Relaxed structures: P63/mmc Mg(0001) on P63/mmc Nb2GaC(0001)

7 cells of Mg(0001) on 7 of Nb2GaC(0001), with [4-510] along [5-4-10]; the film is strained by −0.5% and −0.5% in the plane and +0.4% along its normal. The learned potential PET-MAD placed the film on the substrate, for up to three pairs of terminations. DFT then relaxed up to 6 Å on each side of the interface, with the rest of the substrate held and the rest of the film rigid, and the same atoms of each slab alone.

The interface (C14Ga14Mg35Nb28), relaxed in r2SCAN+rVV10:
91
Lattice="-1.5631 8.122 0 -6.2523 -5.4146 0 0 0 38.4" pbc="T T F"
Ga -6.249 -3.614 7.093
Ga -4.686 -0.906 7.093
Ga -1.56 -0.906 7.093
Ga -6.249 1.801 7.093
Ga -3.123 1.801 7.093
Ga -4.686 4.508 7.093
Ga -1.56 4.508 7.093
Nb -6.254 -1.805 9.194
Nb -3.128 -1.805 9.194
Nb -4.691 0.902 9.194
Nb -1.565 0.902 9.194
Nb -6.254 3.61 9.194
Nb -3.128 3.61 9.194
Nb -1.565 6.317 9.194
C -4.692 -2.708 10.419
C -6.256 0 10.419
C -3.129 0 10.419
C -0.003 0 10.419
C -4.692 2.707 10.419
C -1.566 2.707 10.419
C -3.129 5.414 10.419
Nb -6.255 -3.61 11.644
Nb -4.692 -0.903 11.644
Nb -1.566 -0.903 11.644
Nb -6.255 1.805 11.644
Nb -3.129 1.805 11.644
Nb -4.692 4.512 11.644
Nb -1.566 4.512 11.644
Ga -6.252 -1.805 13.806
Ga -3.126 -1.805 13.806
Ga -4.689 0.902 13.806
Ga -1.563 0.902 13.806
Ga -6.252 3.61 13.806
Ga -3.126 3.61 13.806
Ga -1.563 6.317 13.806
Nb -6.256 -3.621 15.973
Nb -4.693 -0.913 15.972
Nb -1.568 -0.912 15.974
Nb -6.259 1.794 15.973
Nb -3.132 1.795 15.972
Nb -4.693 4.502 15.973
Nb -1.568 4.502 15.972
C -4.684 -2.711 17.212
C -6.258 -0.008 17.21
C -3.131 0.003 17.211
C -4.694 2.7 17.211
C -1.563 2.708 17.214
C -3.13 5.413 17.214
C -1.566 8.118 17.223
Nb -6.24 -1.807 18.398
Nb -3.125 -1.784 18.402
Nb -4.702 0.902 18.398
Nb -1.57 0.913 18.397
Nb -6.248 3.613 18.4
Nb -3.133 3.612 18.392
Nb -1.565 6.313 18.399
Mg -3.222 1.783 20.845
Mg -1.53 4.407 20.834
Mg -4.666 4.59 20.835
Mg -6.257 -3.638 20.878
Mg -4.695 -0.894 20.891
Mg -1.533 -0.9 20.879
Mg -6.25 1.822 20.877
Mg -5.74 -2.251 23.599
Mg -2.888 -1.191 23.601
Mg -5.215 0.777 23.591
Mg -2.283 1.977 23.649
Mg -7.732 2.738 23.587
Mg -4.841 3.788 23.679
Mg -1.995 5.127 23.668
Mg -5.087 -3.979 26.211
Mg -4.641 -0.885 26.211
Mg -1.738 0.275 26.211
Mg -7.097 1.049 26.211
Mg -4.194 2.209 26.211
Mg -1.291 3.369 26.211
Mg -3.747 5.303 26.211
Mg -5.755 -2.305 28.814
Mg -2.852 -1.144 28.814
Mg -5.308 0.789 28.814
Mg -2.405 1.95 28.814
Mg -7.764 2.723 28.814
Mg -4.861 3.883 28.814
Mg -1.959 5.044 28.814
Mg -5.087 -3.979 31.437
Mg -4.64 -0.885 31.437
Mg -1.737 0.275 31.437
Mg -7.096 1.049 31.437
Mg -4.193 2.209 31.437
Mg -1.291 3.369 31.437
Mg -3.747 5.303 31.437

The strained slab of P63/mmc Mg(0001) alone (Mg35), relaxed in r2SCAN+rVV10:
35
Lattice="-1.5631 8.122 0 -6.2523 -5.4146 0 0 0 24" pbc="T T F"
Mg -5.056 -4.001 6.735
Mg -4.61 -0.907 6.735
Mg -1.707 0.253 6.735
Mg -7.066 1.027 6.735
Mg -4.163 2.187 6.735
Mg -1.26 3.347 6.736
Mg -3.716 5.281 6.735
Mg -5.715 -2.3 9.406
Mg -2.812 -1.139 9.405
Mg -5.269 0.794 9.406
Mg -2.366 1.955 9.405
Mg -7.725 2.728 9.405
Mg -4.822 3.889 9.405
Mg -1.919 5.049 9.406
Mg -5.057 -3.985 11.997
Mg -4.611 -0.891 11.997
Mg -1.708 0.27 11.997
Mg -7.067 1.043 11.997
Mg -4.164 2.203 11.997
Mg -1.261 3.364 11.997
Mg -3.717 5.297 11.997
Mg -5.724 -2.31 14.6
Mg -2.822 -1.15 14.6
Mg -5.278 0.784 14.6
Mg -2.375 1.944 14.6
Mg -7.734 2.718 14.6
Mg -4.831 3.878 14.6
Mg -1.929 5.038 14.6
Mg -5.056 -3.985 17.223
Mg -4.61 -0.891 17.223
Mg -1.707 0.27 17.223
Mg -7.066 1.043 17.223
Mg -4.163 2.203 17.223
Mg -1.26 3.364 17.223
Mg -3.717 5.297 17.223

The interface (C14Ga14Mg35Nb28), relaxed in r2SCAN+rVV10:
91
Lattice="-1.5631 8.122 0 -6.2523 -5.4146 0 0 0 38.4" pbc="T T F"
Nb -6.25 -3.61 7.201
Nb -4.686 -0.903 7.201
Nb -1.56 -0.903 7.201
Nb -6.25 1.804 7.201
Nb -3.123 1.804 7.201
Nb -4.686 4.512 7.201
Nb -1.56 4.512 7.201
C -4.686 -2.708 8.363
C -6.25 -0.001 8.363
C -3.123 -0.001 8.363
C -7.813 2.706 8.363
C -4.686 2.706 8.363
C -1.56 2.706 8.363
C -3.123 5.414 8.363
Nb -6.248 -1.805 9.574
Nb -3.122 -1.804 9.574
Nb -4.685 0.903 9.574
Nb -1.559 0.903 9.574
Nb -6.248 3.61 9.574
Nb -3.122 3.61 9.574
Nb -1.559 6.317 9.574
Ga -6.252 -3.61 11.737
Ga -4.689 -0.902 11.737
Ga -1.563 -0.902 11.737
Ga -6.252 1.805 11.737
Ga -3.126 1.805 11.737
Ga -4.689 4.512 11.737
Ga -1.563 4.512 11.737
Nb -6.254 -1.786 13.899
Nb -3.121 -1.79 13.893
Nb -4.679 0.911 13.892
Nb -1.554 0.917 13.891
Nb -6.252 3.623 13.89
Nb -3.125 3.624 13.89
Nb -1.557 6.327 13.898
C -6.244 -5.408 15.136
C -4.686 -2.706 15.11
C -6.253 -0.007 15.14
C -3.117 -0.002 15.121
C -4.684 2.695 15.114
C -1.567 2.718 15.118
C -3.138 5.421 15.131
Nb -6.253 -3.592 16.336
Nb -4.675 -0.919 16.335
Nb -1.551 -0.903 16.34
Nb -6.246 1.79 16.333
Nb -3.116 1.791 16.338
Nb -4.709 4.484 16.328
Nb -1.59 4.507 16.354
Ga -2.907 -2.042 18.531
Ga -6.268 -1.58 18.531
Ga -4.499 0.816 18.531
Ga -1.51 1.042 18.533
Ga -3.331 3.467 18.54
Ga -6.476 3.603 18.537
Ga -1.477 6.346 18.526
Mg -2.412 4.813 20.749
Mg -0.478 -0.275 20.804
Mg -5.902 0.499 20.82
Mg -2.961 1.693 20.815
Mg -6.223 -2.748 20.899
Mg -5.245 3.701 20.885
Mg -3.45 -1.338 21.008
Mg -6.913 -0.918 23.423
Mg -6.476 2.206 23.429
Mg -3.556 3.371 23.442
Mg -3.121 6.441 23.433
Mg -4.469 -2.846 23.487
Mg -4.04 0.288 23.476
Mg -1.129 1.401 23.45
Mg -6.28 -2.568 26.016
Mg -3.377 -1.407 26.016
Mg -0.474 -0.247 26.016
Mg -5.833 0.526 26.016
Mg -2.93 1.687 26.016
Mg -5.387 3.621 26.016
Mg -2.484 4.781 26.016
Mg -4.491 -2.827 28.618
Mg -6.947 -0.893 28.618
Mg -4.045 0.267 28.618
Mg -1.142 1.428 28.618
Mg -6.501 2.201 28.618
Mg -3.598 3.361 28.618
Mg -3.151 6.455 28.618
Mg -6.279 -2.568 31.241
Mg -3.377 -1.407 31.241
Mg -0.474 -0.247 31.241
Mg -5.833 0.526 31.241
Mg -2.93 1.687 31.241
Mg -5.386 3.621 31.241
Mg -2.483 4.781 31.241
